Relaxed crystal structures

KSe (P63/m), relaxed in r2SCAN:
{"group": "P6_3/m", "cell": {"a": 9.015, "c": 5.761}, "sites": [["K", "6h", 0.3392, 0.0135, 0.25], ["Se", "2b", 0, 0, 0], ["Se", "4f", "1/3", "2/3", 0.0409]]}

RbSe (P63/m), relaxed in r2SCAN:
{"group": "P6_3/m", "cell": {"a": 9.49, "c": 5.838}, "sites": [["Rb", "6h", 0.3381, 0.0131, 0.25], ["Se", "2b", 0, 0, 0], ["Se", "4f", "1/3", "2/3", 0.0439]]}

Li2Se2 (P63/mmc), relaxed in r2SCAN:
{"group": "P6_3/mmc", "cell": {"a": 4.196, "c": 10.229}, "sites": [["Li", "2a", 0, 0, 0], ["Li", "2c", "1/3", "2/3", 0.25], ["Se", "4f", "1/3", "2/3", 0.6311]]}

BeSe (Fm-3m), relaxed in r2SCAN:
{"group": "Fm-3m", "cell": {"a": 4.918}, "sites": [["Be", "4a", 0, 0, 0], ["Se", "4b", 0.5, 0.5, 0.5]]}

Li2Se2 (P63/mmc), relaxed in r2SCAN:
{"group": "P6_3/mmc", "cell": {"a": 4.053, "c": 5.436}, "sites": [["Li", "2c", "1/3", "2/3", 0.25], ["Se", "2a", 0, 0, 0]]}

CsSe (P63/m), relaxed in r2SCAN:
{"group": "P6_3/m", "cell": {"a": 10.052, "c": 5.844}, "sites": [["Cs", "6h", 0.3369, 0.0106, 0.25], ["Se", "2b", 0, 0, 0], ["Se", "4f", "1/3", "2/3", 0.0446]]}
